Relaxed surfaces of Ba2MgP2 (Cmc21)

Miller indices refer to the conventional cell with roughly a = 4.5 Å, b = 17.0 Å, c = 8.1 Å. A slab's termination, or an adsorbate's site, needn't be the most stable one. Unless it was free, the lattice is the bulk crystal's, which may come from another functional.

A (130) slab with H added as an adsorbate (12 Ba, 1 H, 6 Mg and 12 P atoms, net moment 1 μB), relaxed in r2SCAN+rVV10 with the first 16 atoms held:
31
Lattice="8.0021 0 0 0 10.7843 0 0 0 25.3657" pbc="T T F"
Ba 4.166 8.78 6.525
Mg 2.881 5.634 7.329
P 5.397 6.175 7.396
Ba 5.299 2.83 7.671
P 2.244 3.267 7.974
P 6.134 10.549 8.032
P 1.615 7.729 8.299
Ba 1.242 0.253 8.463
Mg 6.898 8.178 8.632
Ba 7.954 5.044 9.174
Ba 4.003 6.206 10.279
Mg 2.867 2.958 10.473
P 5.524 3.448 10.86
Ba 5.342 0.017 11.084
P 6.357 7.747 11.392
P 2.356 0.584 11.474
Ba 1.334 8.328 11.784
P 1.545 4.876 12.033
Mg 6.899 5.401 12.387
Ba 7.972 2.173 12.728
Ba 4.057 3.289 13.647
Mg 2.976 0.097 14.157
Ba 5.234 8.031 14.394
P 5.648 0.556 14.504
P 2.117 8.574 14.843
P 6.309 5.034 14.869
Ba 1.316 5.562 15.21
P 1.525 2.114 15.41
Mg 6.719 2.713 15.97
Ba 0.062 10.336 16.351
H 2.04 1.96 16.731

A (130) slab with H added as an adsorbate (12 Ba, 1 H, 6 Mg and 12 P atoms, net moment 1 μB), relaxed in r2SCAN+rVV10 with the first 16 atoms held:
31
Lattice="8.0021 0 0 0 10.7843 0 0 0 25.3657" pbc="T T F"
Ba 4.166 8.78 6.525
Mg 2.881 5.634 7.329
P 5.397 6.175 7.396
Ba 5.299 2.83 7.671
P 2.244 3.267 7.974
P 6.134 10.549 8.032
P 1.615 7.729 8.299
Ba 1.242 0.253 8.463
Mg 6.898 8.178 8.632
Ba 7.954 5.044 9.174
Ba 4.003 6.206 10.279
Mg 2.867 2.958 10.473
P 5.524 3.448 10.86
Ba 5.342 0.017 11.084
P 6.357 7.747 11.392
P 2.356 0.584 11.474
Ba 1.341 8.339 11.819
P 1.547 4.886 12.01
Mg 6.904 5.4 12.407
Ba 7.97 2.16 12.688
Ba 4.052 3.284 13.679
Mg 2.923 0.139 14.191
Ba 5.272 8.055 14.434
P 5.663 0.558 14.48
P 6.337 5.023 14.899
P 2.141 8.586 14.87
Ba 1.361 5.532 15.223
P 1.545 2.171 15.337
Mg 6.859 2.69 15.919
Ba 0.131 10.486 16.483
H 6.943 1.847 17.523

A (130) slab with H added as an adsorbate (12 Ba, 1 H, 6 Mg and 12 P atoms), relaxed in r2SCAN+rVV10 with the first 16 atoms held:
31
Lattice="8.0021 0 0 0 10.7843 0 0 0 25.3657" pbc="T T F"
Ba 4.166 8.78 6.525
Mg 2.881 5.634 7.329
P 5.397 6.175 7.396
Ba 5.299 2.83 7.671
P 2.244 3.267 7.974
P 6.134 10.549 8.032
P 1.615 7.729 8.299
Ba 1.242 0.253 8.463
Mg 6.898 8.178 8.632
Ba 7.954 5.044 9.174
Ba 4.003 6.206 10.279
Mg 2.867 2.958 10.473
P 5.524 3.448 10.86
Ba 5.342 0.017 11.084
P 6.357 7.747 11.392
P 2.356 0.584 11.474
Ba 1.358 8.248 11.733
P 1.541 4.871 12.022
Mg 6.864 5.398 12.395
Ba 7.986 2.209 12.578
Ba 4.006 3.255 13.706
Mg 2.5 0.116 14.027
Ba 5.285 8.035 14.469
P 5.87 0.609 14.729
P 6.305 5.038 14.896
P 2.122 8.582 14.854
Ba 1.357 5.54 15.213
H 4.599 0.699 15.403
P 1.508 2.114 15.458
Mg 7.065 2.768 15.67
Ba 0.42 10.321 16.692

A (130) slab with H added as an adsorbate (12 Ba, 1 H, 6 Mg and 12 P atoms, net moment 1 μB), relaxed in r2SCAN+rVV10 with the first 16 atoms held:
31
Lattice="8.0021 0 0 0 10.7843 0 0 0 25.3657" pbc="T T F"
Ba 4.166 8.78 6.525
Mg 2.881 5.634 7.329
P 5.397 6.175 7.396
Ba 5.299 2.83 7.671
P 2.244 3.267 7.974
P 6.134 10.549 8.032
P 1.615 7.729 8.299
Ba 1.242 0.253 8.463
Mg 6.898 8.178 8.632
Ba 7.954 5.044 9.174
Ba 4.003 6.206 10.279
Mg 2.867 2.958 10.473
P 5.524 3.448 10.86
Ba 5.342 0.017 11.084
P 6.357 7.747 11.392
P 2.356 0.584 11.474
Ba 1.367 8.296 11.778
P 1.509 4.901 11.999
Mg 6.862 5.366 12.368
Ba 7.977 2.165 12.606
Ba 3.868 3.311 13.712
Mg 2.937 0.143 14.153
P 5.614 0.58 14.55
Ba 5.388 7.987 14.552
P 6.22 4.905 14.794
P 2.279 8.588 14.755
Ba 1.086 5.73 15.426
P 1.383 2.176 15.46
Mg 6.847 2.605 15.566
H 7.302 7.785 16.359
Ba 0.221 10.161 16.397

A (130) slab with H added as an adsorbate (12 Ba, 1 H, 6 Mg and 12 P atoms, net moment 1 μB), relaxed in r2SCAN+rVV10 with the first 16 atoms held:
31
Lattice="8.0021 0 0 0 10.7843 0 0 0 25.3657" pbc="T T F"
Ba 4.166 8.78 6.525
Mg 2.881 5.634 7.329
P 5.397 6.175 7.396
Ba 5.299 2.83 7.671
P 2.244 3.267 7.974
P 6.134 10.549 8.032
P 1.615 7.729 8.299
Ba 1.242 0.253 8.463
Mg 6.898 8.178 8.632
Ba 7.954 5.044 9.174
Ba 4.003 6.206 10.279
Mg 2.867 2.958 10.473
P 5.524 3.448 10.86
Ba 5.342 0.017 11.084
P 6.357 7.747 11.392
P 2.356 0.584 11.474
Ba 1.359 8.335 11.826
P 1.463 4.818 11.962
Mg 6.777 5.38 12.41
Ba 7.988 2.087 12.632
H 2.568 5.693 12.696
Ba 3.954 3.307 13.713
Mg 2.889 0.178 14.312
Ba 5.153 8.023 14.382
P 5.595 0.621 14.575
P 6.271 5.064 14.912
P 2.057 8.613 14.894
Ba 1.309 5.529 15.224
P 1.394 2.18 15.5
Mg 6.881 2.712 15.565
Ba 0.104 10.364 16.386

A (130) slab (12 Ba, 6 Mg and 12 P atoms), relaxed in r2SCAN+rVV10 with the first 16 atoms held:
30
Lattice="8.0021 0 0 0 10.7843 0 0 0 25.3657" pbc="T T F"
Ba 4.166 8.78 6.525
Mg 2.881 5.634 7.329
P 5.397 6.175 7.396
Ba 5.299 2.83 7.671
P 2.244 3.267 7.974
P 6.134 10.549 8.032
P 1.615 7.729 8.299
Ba 1.242 0.253 8.463
Mg 6.898 8.178 8.632
Ba 7.954 5.044 9.174
Ba 4.003 6.206 10.279
Mg 2.867 2.958 10.473
P 5.524 3.448 10.86
Ba 5.342 0.017 11.084
P 6.357 7.747 11.392
P 2.356 0.584 11.474
Ba 1.341 8.315 11.783
P 1.524 4.884 12.007
Mg 6.869 5.374 12.394
Ba 0.003 2.124 12.588
Ba 3.953 3.286 13.693
Mg 2.898 0.153 14.236
Ba 5.24 8.076 14.401
P 5.616 0.601 14.568
P 2.129 8.567 14.836
P 6.243 5.065 14.892
Ba 1.295 5.503 15.197
P 1.396 2.16 15.473
Mg 6.881 2.698 15.538
Ba 0.163 10.339 16.342

A (150) slab (16 Ba, 8 Mg and 16 P atoms), relaxed in r2SCAN+rVV10:
40
Lattice="8.0021 0 0 0 14.0054 0 0 0 26.6691" pbc="T T F"
Ba 5.229 12.275 7.962
Mg 2.838 0.868 8.371
Ba 4.164 4.058 8.435
P 2.31 12.445 8.413
P 5.398 1.318 8.556
P 1.617 2.568 9.882
Ba 7.985 13.68 10.002
Mg 6.904 2.852 10.283
P 6.149 5.289 10.343
Mg 2.782 11.205 10.603
Ba 5.326 8.286 10.775
Ba 1.237 5.686 10.88
P 5.559 11.629 11.104
P 2.311 8.691 11.189
Ba 3.979 0.435 11.324
P 1.526 12.788 12.682
P 6.344 1.686 12.795
Ba 7.992 10.001 12.801
Mg 6.908 13.186 13.175
Ba 1.334 2.183 13.329
Ba 5.335 4.696 13.34
Mg 2.907 7.698 13.494
P 2.343 5.193 13.874
Ba 3.991 10.883 13.868
P 5.527 8.096 13.987
Ba 7.981 6.443 15.345
P 6.312 12.193 15.48
P 1.558 9.255 15.565
Ba 5.238 1.192 15.789
Ba 1.325 12.598 15.894
Mg 6.783 9.679 16.066
P 2.148 1.59 16.326
Mg 2.903 4.027 16.386
Ba 3.984 7.204 16.667
P 5.618 4.31 16.787
P 1.397 5.561 18.113
Ba 0.163 2.82 18.234
Mg 6.839 6.01 18.298
P 6.311 8.439 18.256
Ba 1.228 8.609 18.707
